Relaxed point defects in BaPSe3 (P21/c)

Each is one defect in a periodic cell, named by the atoms that it adds and removes. Nearby atoms may have rearranged, and its site needn't be the most stable one. Unless it was free, the lattice is the bulk crystal's, which may come from another functional.

One Ba vacancy (Ba11P12Se36, charge -2), relaxed in r2SCAN:
59
Lattice="7.0923 8.0463 0.0072 7.2548 0 10.3894 6.9297 -8.0463 -10.375" pbc="T T T"
Se 12.839 -1.635 -9.927
Ba 10.816 -3.194 -7.778
Se 7.467 -3.796 -7.746
P 10.261 -7.138 -5.797
P 10.188 0.846 -5.809
Se 11.841 -5.628 -5.572
Se 11.781 2.293 -5.59
Se 12.718 -1.613 -5.443
Se 8.424 -6.423 -4.89
Se 8.313 1.564 -4.887
Se 9.269 -2.394 -4.766
P 10.873 -0.914 -4.563
Se 13.698 -4.074 -2.671
Ba 10.375 -4.783 -2.628
Se 6.511 -4.164 -2.648
Ba 7.348 -0.809 -2.572
Ba 14.395 -0.724 -2.63
Ba 10.268 3.173 -2.64
Se 11.02 -0.167 -2.508
Se 4.015 -0.094 -2.541
Se 18.28 -0.094 -2.492
P 13.868 -4.873 -0.627
P 6.746 3.143 -0.623
P 13.832 3.14 -0.606
Se 8.303 1.613 -0.417
Se 15.425 1.659 -0.42
Se 9.287 -2.422 -0.266
Se 16.374 -2.339 -0.307
Se 9.315 5.559 -0.287
Se 12.002 -5.601 0.215
Se 4.875 2.418 0.257
Se 11.977 2.421 0.307
Se 5.851 -1.679 0.431
Se 12.918 -1.619 0.359
P 7.442 -3.168 0.637
P 14.527 -3.098 0.616
P 7.427 4.894 0.622
Se 10.143 0.051 2.541
Se 3.218 0.166 2.549
Ba 11.083 -3.357 2.6
Se 17.177 0.11 2.551
Ba 13.915 0.743 2.579
Ba 6.758 0.783 2.586
Se 7.645 4.097 2.645
Ba 10.935 4.866 2.644
Se 14.758 4.121 2.672
P 10.347 0.847 4.557
Se 11.918 2.357 4.741
Se 12.91 -1.621 4.917
Se 12.978 6.424 4.968
Se 8.504 1.591 5.467
Se 9.49 -2.377 5.631
Se 9.524 5.743 5.633
P 11.06 -0.876 5.824
P 11.131 7.221 5.842
Se 13.809 3.88 7.723
Ba 10.422 3.287 7.775
Ba 7.556 -0.773 7.887
Se 8.524 1.707 9.968

One Ba vacancy (Ba11P12Se36, charge -1, atomic moments summing to 0.6 μB), relaxed in r2SCAN:
59
Lattice="7.0923 8.0463 0.0072 7.2548 0 10.3894 6.9297 -8.0463 -10.375" pbc="T T T"
Se 12.838 -1.63 -9.923
Ba 10.825 -3.197 -7.792
Se 7.454 -3.767 -7.748
P 10.262 -7.14 -5.807
P 10.2 0.837 -5.818
Se 11.842 -5.638 -5.588
Se 11.802 2.276 -5.594
Se 12.724 -1.616 -5.422
Se 8.405 -6.416 -4.941
Se 8.33 1.563 -4.903
Se 9.273 -2.401 -4.776
P 10.865 -0.915 -4.555
Se 6.538 -4.175 -2.655
Se 13.708 -4.104 -2.663
Ba 10.354 -4.78 -2.619
Ba 7.34 -0.804 -2.573
Ba 14.405 -0.708 -2.621
Ba 10.275 3.187 -2.633
Se 11.019 -0.162 -2.506
Se 3.994 -0.1 -2.533
Se 18.256 -0.089 -2.497
P 13.852 -4.866 -0.604
P 6.752 3.14 -0.621
P 13.842 3.134 -0.608
Se 8.313 1.616 -0.418
Se 15.44 1.66 -0.402
Se 9.284 -2.426 -0.255
Se 16.374 -2.337 -0.316
Se 9.318 5.56 -0.27
Se 11.985 -5.599 0.225
Se 12.902 -1.625 0.348
Se 4.881 2.411 0.258
Se 11.981 2.412 0.288
Se 5.843 -1.676 0.423
P 7.432 -3.168 0.638
P 14.525 -3.082 0.605
P 7.425 4.894 0.623
Se 10.17 0.065 2.543
Se 17.19 0.099 2.543
Se 3.197 0.172 2.536
Ba 11.055 -3.344 2.621
Ba 13.907 0.74 2.581
Ba 6.808 0.779 2.575
Se 7.633 4.098 2.65
Ba 10.944 4.841 2.641
Se 14.735 4.123 2.675
P 10.355 0.855 4.564
Se 11.932 2.355 4.757
Se 12.903 -1.623 4.932
Se 12.966 6.44 4.962
Se 8.506 1.594 5.472
Se 9.475 -2.375 5.627
Se 9.513 5.74 5.623
P 11.049 -0.878 5.829
P 11.116 7.219 5.839
Se 13.824 3.879 7.724
Ba 10.461 3.29 7.766
Ba 7.561 -0.786 7.895
Se 8.516 1.721 9.992

One P vacancy (Ba12P11Se36, charge +1), loosely relaxed in r2SCAN:
59
Lattice="7.0923 8.0463 0.0072 7.2548 0 10.3894 6.9297 -8.0463 -10.375" pbc="T T T"
Se 12.786 -1.676 -9.985
Ba 10.982 -3.288 -7.728
Ba 13.792 0.567 -7.713
P 10.241 0.843 -5.818
P 10.237 -7.17 -5.75
Se 11.838 2.329 -5.615
Se 11.841 -5.705 -5.501
Se 12.77 -1.672 -5.37
Se 8.363 -6.405 -4.915
Se 8.4 1.607 -4.916
Se 9.296 -2.41 -4.82
P 10.878 -0.916 -4.553
Se 6.574 -4.183 -2.637
Ba 7.351 -0.785 -2.576
Ba 10.319 3.227 -2.592
Ba 10.282 -4.791 -2.548
Se 13.676 -4.166 -2.507
Ba 14.427 -0.725 -2.49
Se 11.038 -0.193 -2.506
Se 4.021 -0.133 -2.532
Se 18.141 -0.158 -2.443
P 6.772 3.129 -0.625
P 13.836 3.144 -0.582
P 13.861 -4.997 -0.53
Se 8.346 1.637 -0.389
Se 15.445 1.68 -0.321
Se 9.311 5.623 -0.259
Se 9.264 -2.413 -0.235
Se 16.485 -2.34 -0.246
Se 4.91 2.409 0.282
Se 11.981 2.389 0.298
Se 5.811 -1.643 0.389
Se 12.039 -5.658 0.45
P 7.386 -3.13 0.641
Se 12.92 -1.658 0.578
P 7.451 4.881 0.614
Se 14.637 -3.194 0.908
Se 17.296 0.055 2.549
Se 10.176 0.131 2.55
Se 3.142 0.154 2.576
Ba 6.833 0.748 2.599
Ba 13.927 0.823 2.635
Ba 10.974 4.799 2.646
Ba 10.793 -3.237 2.678
Se 7.612 4.162 2.67
Se 14.617 4.202 2.706
P 10.374 0.865 4.592
Se 11.948 2.365 4.816
Se 12.925 -1.628 4.92
Se 12.892 6.421 4.988
Se 8.517 1.588 5.497
Se 9.472 -2.373 5.649
Se 9.432 5.696 5.64
P 11.069 -0.889 5.827
P 11.037 7.158 5.879
Se 13.834 3.879 7.73
Ba 7.518 -0.775 7.832
Ba 10.494 3.248 7.78
Se 8.568 1.647 10.104

One P vacancy (Ba12P11Se36, charge +3), loosely relaxed in r2SCAN:
59
Lattice="7.0923 8.0463 0.0072 7.2548 0 10.3894 6.9297 -8.0463 -10.375" pbc="T T T"
Se 12.581 -1.83 -10.036
Ba 13.779 0.419 -7.89
Ba 10.853 -3.522 -7.729
P 10.313 -7.12 -5.925
P 10.275 0.775 -5.706
Se 11.99 -5.761 -5.563
Se 12.614 -1.876 -5.489
Se 8.477 -6.059 -5.378
Se 11.994 2.104 -5.401
Se 9.133 -2.483 -4.924
Se 8.487 1.624 -4.762
P 10.773 -1.087 -4.571
Ba 14.166 -0.063 -3.322
Ba 10.513 -4.641 -2.724
Se 6.656 -4.429 -2.551
Ba 7.348 -0.859 -2.53
Se 10.957 -0.514 -2.479
Se 4.018 -0.123 -2.467
Se 17.881 -0.006 -2.506
Ba 10.323 3.197 -2.461
Se 13.824 -3.829 -2.343
P 6.726 3.049 -0.669
P 13.985 -4.818 -0.438
Se 8.331 1.581 -0.373
P 13.831 3.116 -0.449
Se 16.154 -1.859 -0.15
Se 9.178 5.641 -0.249
Se 9.27 -2.659 -0.096
Se 14.44 -0.172 -0.111
Se 15.73 1.875 0.005
Se 4.856 2.311 0.196
Se 5.764 -1.747 0.363
Se 12.115 2.088 0.388
Se 12.145 -5.493 0.53
P 7.332 4.811 0.586
P 7.335 -3.179 0.782
Se 14.822 -3.261 1.164
Se 3.238 0.119 2.445
Se 10.241 -0.069 2.587
Se 17.32 0.121 2.625
Ba 6.857 0.662 2.553
Se 7.51 4.118 2.643
Ba 10.849 4.775 2.67
Ba 10.703 -3.45 2.938
Se 14.476 4.201 2.851
Ba 13.965 0.728 3.026
P 10.344 0.752 4.613
Se 11.854 2.328 4.839
Se 12.878 -1.757 5.048
Se 12.755 6.398 5.038
Se 8.463 1.478 5.441
Se 9.264 5.806 5.551
Se 9.423 -2.43 5.804
P 10.896 7.224 5.826
P 11.029 -0.946 5.932
Ba 10.421 3.233 7.678
Se 13.831 3.793 7.686
Ba 7.351 -0.805 7.841
Se 8.516 1.617 9.965

One P vacancy (Ba12P11Se36, charge -1), loosely relaxed in r2SCAN:
59
Lattice="7.0923 8.0463 0.0072 7.2548 0 10.3894 6.9297 -8.0463 -10.375" pbc="T T T"
Se 12.63 -1.75 -9.993
Ba 10.418 -3.269 -7.871
Ba 13.755 0.481 -7.724
P 10.242 -7.156 -5.792
P 10.215 0.853 -5.772
Se 11.806 -5.63 -5.633
Se 11.852 2.295 -5.611
Se 12.664 -1.776 -5.414
Se 8.394 -6.399 -4.907
Se 8.397 1.664 -4.844
Se 9.243 -2.398 -4.715
P 10.854 -0.919 -4.532
Se 6.529 -4.017 -2.687
Ba 10.513 -4.771 -2.568
Ba 7.337 -0.71 -2.577
Se 3.981 -0.17 -2.573
Ba 10.356 3.232 -2.611
Ba 14.422 -0.698 -2.547
Se 11.099 -0.183 -2.492
Se 18.236 -0.125 -2.527
Se 13.888 -4.119 -2.059
P 6.692 3.124 -0.631
P 13.886 3.293 -0.647
Se 15.449 1.787 -0.477
Se 8.318 1.68 -0.405
Se 9.361 -2.308 -0.346
Se 9.206 5.609 -0.308
P 13.967 -5.179 -0.094
Se 15.854 -1.657 0.112
Se 11.929 -5.926 0.304
Se 4.838 2.391 0.286
Se 12.026 2.574 0.276
Se 5.906 -1.572 0.437
Se 13.491 -1.369 0.46
P 7.524 -3.045 0.611
P 7.349 4.879 0.606
Se 14.529 -4.42 1.951
Ba 11.348 -3.232 2.402
Se 10.217 0.147 2.499
Se 3.116 0.152 2.545
Se 17.123 0.02 2.614
Ba 6.853 0.809 2.579
Ba 13.959 0.973 2.569
Se 14.902 4.271 2.641
Ba 10.951 4.848 2.579
Se 7.625 4.182 2.65
P 10.376 0.868 4.545
Se 11.882 2.424 4.82
Se 13.011 -1.516 4.883
Se 12.907 6.418 4.86
Se 9.592 -2.435 5.504
Se 8.492 1.538 5.46
Se 9.478 5.697 5.627
P 11.105 -0.892 5.761
P 11.08 7.173 5.82
Ba 7.492 -0.909 7.719
Se 13.703 3.831 7.716
Ba 10.292 3.187 7.861
Se 8.5 1.246 9.981

One P vacancy (Ba12P11Se36, charge -3), relaxed in r2SCAN:
59
Lattice="7.0923 8.0463 0.0072 7.2548 0 10.3894 6.9297 -8.0463 -10.375" pbc="T T T"
Se 12.791 -1.727 -9.867
Ba 10.476 -3.33 -7.903
Ba 13.805 0.781 -7.765
P 10.094 0.797 -5.946
P 10.249 -7.14 -5.678
Se 11.677 2.285 -5.682
Se 11.811 -5.606 -5.56
Se 12.64 -1.695 -5.583
Se 8.25 1.526 -5.017
Se 8.399 -6.447 -4.77
Se 9.224 -2.483 -4.847
P 10.785 -0.945 -4.703
Se 6.387 -4.013 -2.72
Ba 10.215 3.177 -2.721
Ba 7.406 -0.803 -2.6
Se 10.997 -0.27 -2.636
Se 4.051 -0.133 -2.541
Ba 10.629 -4.703 -2.443
Se 13.888 -4.31 -2.392
Ba 14.3 -1.021 -2.377
Se 18.236 -0.107 -2.392
P 13.748 3.245 -0.697
Se 15.346 1.758 -0.562
P 6.815 3.143 -0.584
Se 8.385 1.628 -0.407
Se 16.126 -2.834 -0.343
Se 9.3 -2.366 -0.239
Se 9.322 5.647 -0.248
P 14.419 -4.56 -0.054
Se 12.537 -1.361 0.227
Se 11.875 2.576 0.204
Se 12.256 -5.571 0.316
Se 4.959 2.394 0.292
Se 5.857 -1.557 0.43
P 7.406 -3.113 0.58
P 7.495 4.879 0.681
Se 14.526 -4.088 2.322
Ba 13.738 0.643 2.293
Ba 11.219 -3.224 2.382
Se 17.132 0.081 2.399
Se 10.201 0.162 2.551
Ba 6.866 0.811 2.642
Se 14.683 4.116 2.596
Se 3.165 0.15 2.657
Se 7.795 4.102 2.694
Ba 11.094 4.874 2.682
P 10.37 0.9 4.584
Se 11.982 2.361 4.778
Se 12.926 -1.592 4.905
Se 12.994 6.514 5.045
Se 8.53 1.64 5.53
Se 9.455 -2.316 5.62
Se 9.553 5.708 5.666
P 11.071 -0.866 5.807
P 11.111 7.209 5.941
Ba 10.433 3.219 7.826
Se 13.865 3.941 7.788
Ba 7.546 -0.595 7.973
Se 8.743 1.6 10.186

One P vacancy (Ba12P11Se36, charge +2, atomic moments summing to 0.6 μB), loosely relaxed in r2SCAN:
59
Lattice="7.0923 8.0463 0.0072 7.2548 0 10.3894 6.9297 -8.0463 -10.375" pbc="T T T"
Se 12.614 -1.725 -9.968
Ba 13.768 0.594 -7.808
Ba 11.053 -3.395 -7.498
P 10.291 -7.136 -5.852
P 10.281 0.893 -5.715
Se 12 -5.825 -5.455
Se 11.91 2.341 -5.507
Se 12.745 -1.634 -5.346
Se 8.466 -6.142 -5.164
Se 9.284 -2.372 -4.768
Se 8.449 1.683 -4.8
P 10.871 -0.886 -4.474
Ba 14.35 -0.171 -2.958
Ba 10.412 -4.739 -2.626
Se 6.612 -4.332 -2.607
Ba 7.321 -0.782 -2.577
Se 4.005 -0.157 -2.563
Se 17.952 -0.164 -2.504
Ba 10.328 3.266 -2.502
Se 11.047 -0.203 -2.416
Se 13.696 -3.869 -2.31
P 6.652 3.11 -0.655
P 13.796 -5.04 -0.49
P 13.827 3.148 -0.516
Se 8.27 1.65 -0.407
Se 9.161 5.642 -0.283
Se 9.245 -2.435 -0.236
Se 15.627 1.852 -0.137
Se 15.051 -0.654 0.116
Se 5.747 -1.691 0.328
Se 4.797 2.389 0.258
Se 11.918 -5.749 0.382
Se 16.315 -2.78 0.35
Se 12.061 2.245 0.362
P 7.309 4.862 0.592
P 7.362 -3.105 0.672
Se 14.436 -3.785 1.333
Se 10.222 0.032 2.496
Se 3.174 0.187 2.483
Ba 6.825 0.677 2.53
Se 7.526 4.118 2.637
Ba 10.851 4.781 2.591
Ba 10.774 -3.329 2.71
Se 17.334 0.102 2.671
Se 14.584 4.286 2.749
Ba 14.014 0.864 2.853
P 10.36 0.798 4.54
Se 11.857 2.373 4.801
Se 12.925 -1.678 4.908
Se 12.75 6.355 4.931
Se 8.468 1.468 5.401
Se 9.269 5.755 5.536
Se 9.473 -2.435 5.64
P 11.052 -0.931 5.81
P 10.913 7.156 5.81
Ba 7.333 -0.886 7.731
Ba 10.326 3.221 7.706
Se 13.705 3.824 7.691
Se 8.391 1.454 9.844

One P vacancy (Ba12P11Se36, charge -2, atomic moments summing to 0.6 μB), relaxed in r2SCAN:
59
Lattice="7.0923 8.0463 0.0072 7.2548 0 10.3894 6.9297 -8.0463 -10.375" pbc="T T T"
Se 12.784 -1.713 -9.848
Ba 10.425 -3.327 -7.919
Ba 13.788 0.805 -7.773
P 10.117 0.804 -5.888
P 10.253 -7.148 -5.704
Se 11.801 -5.602 -5.583
Se 12.656 -1.699 -5.559
Se 11.695 2.293 -5.635
Se 8.268 1.545 -4.98
Se 8.396 -6.451 -4.8
Se 9.239 -2.468 -4.795
P 10.815 -0.955 -4.658
Se 6.411 -4.051 -2.712
Ba 10.207 3.224 -2.676
Ba 7.354 -0.785 -2.608
Se 11.02 -0.195 -2.618
Ba 10.593 -4.797 -2.491
Ba 14.351 -0.998 -2.525
Se 4.026 -0.116 -2.548
Se 13.851 -4.301 -2.417
Se 18.215 -0.144 -2.404
P 13.784 3.205 -0.695
P 6.802 3.167 -0.594
Se 15.366 1.709 -0.548
Se 16.025 -2.784 -0.372
Se 8.356 1.635 -0.406
Se 9.285 -2.407 -0.318
Se 9.322 5.656 -0.236
P 14.352 -4.54 -0.099
Se 11.929 2.499 0.23
Se 12.225 -5.565 0.296
Se 12.827 -1.501 0.339
Se 4.934 2.424 0.27
Se 5.879 -1.591 0.415
P 7.426 -3.135 0.587
P 7.489 4.889 0.689
Se 14.429 -4.015 2.272
Ba 13.837 0.736 2.433
Ba 11.129 -3.289 2.453
Se 10.161 0.133 2.54
Se 17.173 0.086 2.456
Se 3.161 0.141 2.634
Ba 6.829 0.821 2.621
Se 14.73 4.128 2.611
Se 7.782 4.106 2.7
Ba 11.087 4.866 2.667
P 10.383 0.89 4.566
Se 11.986 2.36 4.772
Se 12.905 -1.617 4.9
Se 13.006 6.513 5.029
Se 8.541 1.641 5.488
Se 9.444 -2.32 5.619
Se 9.565 5.698 5.628
P 11.059 -0.872 5.806
P 11.123 7.202 5.916
Ba 10.418 3.25 7.819
Se 13.861 3.971 7.779
Ba 7.549 -0.58 7.98
Se 8.733 1.666 10.214

One P vacancy (Ba12P11Se36, charge -4, atomic moments summing to 0.6 μB), relaxed in r2SCAN:
59
Lattice="7.0923 8.0463 0.0072 7.2548 0 10.3894 6.9297 -8.0463 -10.375" pbc="T T T"
Se 12.858 -1.7 -9.802
Se 7.232 -3.996 -7.923
Ba 10.377 -3.313 -7.948
Ba 13.835 0.889 -7.761
P 10.032 0.766 -5.941
P 10.264 -7.129 -5.683
Se 11.61 2.265 -5.68
Se 11.796 -5.571 -5.593
Se 12.621 -1.673 -5.645
Se 8.191 1.486 -4.999
Se 9.228 -2.52 -4.831
Se 8.416 -6.474 -4.75
P 10.773 -0.968 -4.725
Se 6.319 -4.017 -2.727
Se 11.008 -0.275 -2.666
Ba 10.17 3.153 -2.72
Se 13.945 -4.376 -2.557
Ba 7.413 -0.847 -2.604
Se 4.099 -0.048 -2.539
Ba 10.739 -4.697 -2.413
Ba 14.295 -1.108 -2.449
Se 18.285 -0.056 -2.404
P 13.712 3.218 -0.714
Se 15.292 1.717 -0.629
P 6.83 3.17 -0.576
Se 16.21 -2.661 -0.369
Se 8.365 1.611 -0.408
Se 9.306 -2.418 -0.227
Se 9.368 5.646 -0.249
P 14.35 -4.409 -0.047
Se 12.47 -1.493 0.129
Se 11.85 2.534 0.21
Se 12.203 -5.692 0.31
Se 4.963 2.438 0.295
Se 5.882 -1.565 0.438
P 7.395 -3.159 0.583
P 7.547 4.89 0.7
Ba 13.689 0.497 2.224
Ba 11.215 -3.336 2.36
Se 17.048 0.053 2.408
Se 10.14 0.054 2.568
Se 14.672 4.044 2.59
Se 3.177 0.127 2.662
Ba 6.848 0.839 2.651
Se 7.864 4.085 2.703
Ba 11.156 4.873 2.694
P 10.374 0.875 4.571
Se 12.014 2.309 4.696
Se 12.877 -1.671 4.909
Se 13.064 6.558 5.052
Se 8.57 1.702 5.527
Se 9.63 5.718 5.665
Se 9.415 -2.269 5.751
P 11.072 -0.858 5.84
P 11.173 7.241 5.935
Se 13.876 3.989 7.807
Ba 10.418 3.293 7.87
Ba 7.582 -0.409 8.075
Se 8.782 1.761 10.283

One Se vacancy (Ba12P12Se35, charge +2), loosely relaxed in r2SCAN:
59
Lattice="7.0923 8.0463 0.0072 7.2548 0 10.3894 6.9297 -8.0463 -10.375" pbc="T T T"
Se 7.42 -3.894 -7.664
Ba 13.824 0.816 -7.708
Ba 10.682 -3.305 -7.585
P 10.272 -7.172 -5.759
P 10.205 0.869 -5.814
Se 11.767 2.396 -5.662
Se 11.88 -5.713 -5.519
Se 12.781 -1.581 -5.426
Se 8.421 -6.407 -4.882
Se 8.348 1.606 -4.905
Se 9.363 -2.348 -4.676
P 10.932 -0.828 -4.522
Se 6.625 -4.185 -2.726
Ba 7.246 -0.812 -2.686
Ba 10.442 3.307 -2.727
Se 13.718 -4.21 -2.605
Se 3.9 -0.195 -2.589
Ba 10.366 -4.803 -2.547
Ba 14.48 -0.771 -2.524
Se 18.188 -0.18 -2.46
Se 11.126 -0.024 -2.504
P 13.853 3.168 -0.652
P 13.866 -4.954 -0.561
P 6.15 3.9 -0.498
Se 15.443 1.699 -0.362
Se 9.264 -2.328 -0.348
Se 9.354 5.653 -0.278
Se 16.424 -2.477 -0.215
Se 11.977 2.448 0.23
Se 12.008 -5.692 0.326
Se 5.832 -1.591 0.3
Se 5.762 6.099 0.341
Se 12.976 -1.684 0.398
Se 4.877 2.421 0.389
P 7.419 -3.089 0.545
P 14.541 -3.184 0.667
P 7.673 4.818 0.758
Se 10.167 0.177 2.445
Ba 10.917 -3.245 2.524
Se 3.173 0.149 2.557
Se 17.272 0.073 2.557
Ba 13.929 0.787 2.558
Se 14.663 4.248 2.608
Ba 11.137 4.814 2.645
Ba 6.809 0.613 2.679
Se 7.82 3.992 2.717
P 10.363 0.876 4.5
Se 11.962 2.333 4.802
Se 12.854 -1.649 4.858
Se 12.929 6.399 4.984
Se 8.498 1.606 5.403
Se 9.401 -2.379 5.514
Se 9.469 5.692 5.581
P 10.995 -0.903 5.739
P 11.066 7.148 5.865
Ba 7.524 -0.723 7.735
Ba 10.311 3.196 7.725
Se 13.778 3.842 7.798
Se 8.498 1.569 10.042

One Se vacancy (Ba12P12Se35, charge +1, atomic moments summing to 0.6 μB), relaxed in r2SCAN:
59
Lattice="7.0923 8.0463 0.0072 7.2548 0 10.3894 6.9297 -8.0463 -10.375" pbc="T T T"
Se 12.8 -1.545 -9.833
Se 7.467 -3.848 -7.695
Ba 10.796 -3.228 -7.685
Ba 13.833 0.841 -7.745
P 10.25 0.88 -5.883
P 10.241 -7.172 -5.75
Se 11.809 2.399 -5.667
Se 11.829 -5.69 -5.526
Se 12.781 -1.575 -5.426
Se 8.377 1.613 -5.03
Se 8.389 -6.414 -4.876
Se 9.335 -2.323 -4.757
P 10.916 -0.826 -4.568
Se 6.62 -4.129 -2.704
Ba 7.288 -0.753 -2.661
Ba 10.45 3.303 -2.73
Ba 10.332 -4.755 -2.577
Se 13.692 -4.158 -2.634
Se 3.909 -0.172 -2.556
Ba 14.449 -0.754 -2.536
Se 18.172 -0.142 -2.456
Se 11.075 -0.032 -2.539
Se 7.157 2.703 -2.369
P 13.86 -4.891 -0.59
P 13.84 3.197 -0.644
P 6.16 3.531 -0.647
Se 15.43 1.72 -0.387
Se 9.211 5.51 -0.366
Se 9.258 -2.323 -0.309
Se 16.411 -2.424 -0.249
Se 11.972 2.455 0.238
Se 12.006 -5.634 0.299
Se 12.95 -1.655 0.395
Se 5.825 -1.576 0.353
Se 4.803 2.286 0.486
P 7.406 -3.079 0.581
P 14.543 -3.137 0.646
P 7.373 4.9 0.634
Se 17.309 0.108 2.487
Se 10.152 0.194 2.49
Ba 13.931 0.787 2.536
Ba 10.929 -3.229 2.56
Se 3.147 0.126 2.576
Se 7.656 4.016 2.597
Se 14.669 4.226 2.628
Ba 10.999 4.807 2.612
Ba 6.81 0.652 2.732
P 10.363 0.905 4.543
Se 11.972 2.364 4.794
Se 12.852 -1.613 4.89
Se 12.912 6.376 5.039
Se 9.391 -2.347 5.547
Se 8.521 1.662 5.47
Se 9.461 5.686 5.617
P 10.992 -0.876 5.777
P 11.048 7.163 5.883
Ba 7.52 -0.681 7.827
Ba 10.435 3.239 7.769
Se 8.526 1.672 10.008

One interstitial Ba atom (Ba13P12Se36, charge +2), loosely relaxed in r2SCAN:
61
Lattice="7.0923 8.0463 0.0072 7.2548 0 10.3894 6.9297 -8.0463 -10.375" pbc="T T T"
Ba 10.652 -3.297 -7.817
Ba 13.843 0.754 -7.667
Se 7.312 -3.934 -7.642
Se 11.722 -5.563 -5.889
P 10.266 -7.181 -5.816
P 10.119 0.871 -5.826
Se 11.748 2.289 -5.617
Se 12.61 -1.689 -5.487
Se 8.279 1.635 -4.954
Se 9.114 -2.35 -4.935
Se 8.44 -6.509 -4.803
P 10.736 -0.931 -4.638
Se 16.976 -1.863 -3.453
Se 12.275 -7.193 -3.045
Ba 10.229 -4.498 -2.725
Se 6.469 -4.144 -2.723
Se 13.597 -4.084 -2.603
Ba 7.276 -0.773 -2.575
Ba 14.016 -0.717 -2.616
Se 10.81 -0.254 -2.563
Ba 10.235 3.156 -2.618
Se 3.97 -0.312 -2.492
P 13.754 3.172 -0.685
P 13.745 -4.909 -0.597
Ba 17.846 -0.213 -0.609
Se 15.346 1.662 -0.528
P 6.782 3.029 -0.516
Se 8.353 1.527 -0.352
Se 15.275 -6.444 -0.342
Se 16.259 -2.771 -0.273
Se 9.22 -2.406 -0.255
Se 9.414 5.436 -0.125
Se 11.953 2.341 0.219
Se 11.869 -5.483 0.374
Se 5.776 -1.696 0.415
Se 4.912 2.323 0.361
Se 12.905 -1.645 0.451
P 7.367 -3.167 0.609
Se 6.043 6.282 0.624
P 14.374 -3.228 0.717
P 7.575 4.698 0.784
Se 17.112 0.053 2.548
Se 10.24 0.161 2.569
Ba 6.893 0.665 2.608
Ba 13.82 0.78 2.611
Se 14.672 4.084 2.633
Ba 10.913 -3.209 2.654
Se 3.042 -0.131 2.651
Ba 11.07 4.649 2.68
Se 7.749 4.006 2.826
P 10.38 0.827 4.639
Se 12.936 -1.639 4.92
Se 11.962 2.316 4.931
Se 13.01 6.307 4.889
Se 9.516 -2.481 5.541
Se 8.513 1.48 5.546
P 11.069 -0.965 5.813
P 11.519 7.468 5.946
Ba 7.881 -1.026 7.9
Ba 10.506 2.995 7.859
Se 13.837 3.82 7.855

One interstitial Ba atom (Ba13P12Se36, charge +3, atomic moments summing to 0.6 μB), loosely relaxed in r2SCAN:
61
Lattice="7.0923 8.0463 0.0072 7.2548 0 10.3894 6.9297 -8.0463 -10.375" pbc="T T T"
Ba 10.701 -3.309 -7.776
Ba 13.774 0.771 -7.667
Se 7.347 -3.917 -7.642
P 10.199 -7.265 -5.838
Se 11.834 -5.744 -5.847
P 10.127 0.867 -5.822
Se 11.74 2.304 -5.608
Se 12.624 -1.695 -5.471
Se 8.284 1.63 -4.962
Se 9.123 -2.358 -4.943
Se 8.454 -6.475 -4.809
P 10.742 -0.935 -4.632
Se 17.057 -1.837 -3.335
Se 12.245 -7.025 -3.247
Se 6.497 -4.139 -2.727
Ba 10.159 -4.385 -2.619
Se 13.591 -4.117 -2.608
Ba 7.256 -0.751 -2.589
Ba 14.017 -0.713 -2.595
Se 10.813 -0.269 -2.555
Ba 10.245 3.168 -2.629
Se 3.939 -0.336 -2.485
P 13.757 3.175 -0.686
P 13.758 -4.893 -0.579
Ba 17.882 -0.136 -0.607
Se 15.356 1.671 -0.513
P 6.781 3.019 -0.514
Se 8.373 1.537 -0.374
Se 15.256 -6.455 -0.325
Se 16.29 -2.734 -0.261
Se 9.179 -2.338 -0.202
Se 9.392 5.44 -0.128
Se 11.959 2.323 0.198
Se 11.869 -5.43 0.387
Se 5.723 -1.713 0.397
Se 4.929 2.293 0.396
Se 12.908 -1.643 0.451
P 7.332 -3.158 0.621
Se 6.019 6.276 0.608
P 14.397 -3.203 0.722
P 7.556 4.695 0.779
Ba 7.019 0.564 2.538
Se 2.999 -0.107 2.595
Se 17.135 0.02 2.553
Se 10.309 0.185 2.567
Ba 13.834 0.772 2.62
Se 14.642 4.094 2.645
Ba 11.046 4.575 2.64
Ba 10.9 -3.189 2.673
Se 7.71 3.989 2.821
P 10.396 0.828 4.649
Se 12.993 6.279 4.839
Se 12.924 -1.656 4.932
Se 11.971 2.314 4.956
Se 9.48 -2.471 5.542
Se 8.507 1.471 5.53
P 11.055 -0.978 5.816
P 11.499 7.423 5.879
Ba 7.86 -1.011 7.886
Ba 10.512 2.967 7.883
Se 13.824 3.814 7.861

One interstitial P atom (Ba12P13Se36, charge +1), loosely relaxed in r2SCAN:
61
Lattice="7.0923 8.0463 0.0072 7.2548 0 10.3894 6.9297 -8.0463 -10.375" pbc="T T T"
Se 12.828 -1.601 -10.036
P 7.843 -3.901 -7.831
Ba 11.082 -3.252 -7.761
Ba 13.849 0.714 -7.778
Se 6.242 -3.585 -6.45
P 10.093 0.727 -5.885
P 10.276 -7.169 -5.806
Se 11.678 2.227 -5.684
Se 11.883 -5.71 -5.558
Se 12.772 -1.59 -5.437
Se 8.293 1.569 -4.984
Se 8.418 -6.444 -4.911
Se 9.338 -2.48 -4.769
P 10.862 -0.939 -4.579
Se 6.539 -4.145 -2.772
Se 13.681 -4.181 -2.653
Ba 10.289 3.213 -2.682
Ba 10.364 -4.851 -2.615
Ba 14.432 -0.772 -2.572
Se 4.041 -0.054 -2.586
Se 11.049 -0.148 -2.554
Ba 7.462 -0.714 -2.507
Se 18.218 -0.177 -2.522
P 6.789 3.184 -0.676
P 13.783 3.176 -0.727
P 13.877 -4.919 -0.616
Se 15.398 1.715 -0.451
Se 8.386 1.716 -0.393
Se 9.234 -2.439 -0.344
Se 16.385 -2.39 -0.303
Se 9.33 5.659 -0.349
Se 4.928 2.448 0.208
Se 11.921 2.455 0.161
Se 12.042 -5.695 0.3
Se 5.793 -1.582 0.283
P 7.324 -3.112 0.516
Se 12.882 -1.731 0.494
P 14.534 -3.137 0.581
P 7.47 4.942 0.552
Ba 10.628 -3.417 2.415
Ba 13.858 0.897 2.409
Se 17.136 -0.043 2.485
Se 10.226 0.099 2.483
Se 3.169 0.195 2.507
Ba 6.842 0.775 2.528
Se 7.647 4.196 2.599
Se 14.5 4.221 2.589
Ba 10.962 4.874 2.551
P 10.389 0.927 4.488
Se 11.94 2.443 4.697
Se 12.935 6.414 4.894
Se 13.204 -1.137 4.978
Se 8.53 1.606 5.404
Se 9.704 -2.383 5.51
Se 9.467 5.714 5.556
P 11.127 -0.764 5.77
P 11.089 7.158 5.805
Ba 7.56 -0.768 7.742
Ba 10.481 3.308 7.721
Se 13.865 3.902 7.663
Se 8.565 1.678 9.999
